Relaxed point defects in AgAlMg2Se4 (Pmn21)

Each is one defect in a periodic cell, named by the atoms that it adds and removes. Nearby atoms may have rearranged, and its site needn't be the most stable one. Unless it was free, the lattice is the bulk crystal's, which may come from another functional.

One Mg vacancy (Ag8Al8Mg15Se32, net moment 2 μB), relaxed in r2SCAN+rVV10:
63
Lattice="8.4036 7.0773 -6.7875 16.8073 0 -13.5751 -16.8073 -14.1545 0" pbc="T T T"
Se 12.592 -1.322 -17.975
Se 20.996 5.738 -17.983
Se 10.372 -4.789 -17.928
Se 18.762 2.328 -17.834
Al 8.451 -5.814 -17.008
Mg 10.486 -2.405 -17.022
Al 16.809 1.264 -16.931
Mg 18.906 4.719 -16.909
Se 8.389 -5.757 -14.607
Se 17.014 1.413 -14.572
Se 10.661 -2.317 -14.437
Se 2.159 -9.494 -14.337
Se 4.177 -6.1 -14.322
Se 12.645 1.049 -14.296
Al 4.14 -8.387 -13.578
Ag 0.033 -8.181 -13.575
Mg 6.264 -4.782 -13.577
Mg 10.499 -4.741 -13.602
Ag 8.413 -1.152 -13.57
Al 12.611 -1.231 -13.585
Mg 14.812 2.298 -13.624
Se 4.205 -1.306 -11.211
Se 12.605 5.758 -11.196
Se -1.941 -11.829 -11.037
Se 1.953 -4.744 -10.994
Se 6.438 -4.745 -11.007
Se 10.377 2.333 -11.006
Se 0.001 -8.111 -10.913
Se 8.429 -1.041 -10.913
Ag -4.167 -13.021 -10.185
Mg -2.083 -9.41 -10.183
Ag 4.199 -5.941 -10.159
Al -0.001 -5.845 -10.166
Mg 2.086 -2.299 -10.196
Mg 6.316 -2.309 -10.191
Al 8.412 1.238 -10.206
Mg 10.483 4.766 -10.174
Se -0.007 -5.748 -7.779
Se 8.408 1.329 -7.804
Se -6.166 -9.407 -7.608
Se -2.246 -9.415 -7.613
Se 2.227 -2.312 -7.616
Se 6.175 -2.316 -7.615
Se -4.307 -6.008 -7.529
Se 4.203 1.044 -7.527
Mg -6.272 -11.837 -6.776
Al -4.204 -8.269 -6.822
Mg -2.186 -4.806 -6.787
Mg 2.13 -4.751 -6.791
Al 4.202 -1.244 -6.801
Ag -0.034 -1.13 -6.772
Mg 6.291 2.345 -6.774
Ag 8.427 6.065 -6.814
Se -10.379 -11.836 -4.197
Se -1.972 -4.767 -4.207
Se -8.414 -8.106 -4.144
Se -0.008 -1.012 -4.121
Mg -10.496 -9.389 -3.379
Ag -4.282 -5.907 -3.389
Mg -2.096 -2.322 -3.41
Ag -12.643 -13.017 -3.337
Se -10.67 -9.431 -0.811
Se -2.203 -2.285 -0.824
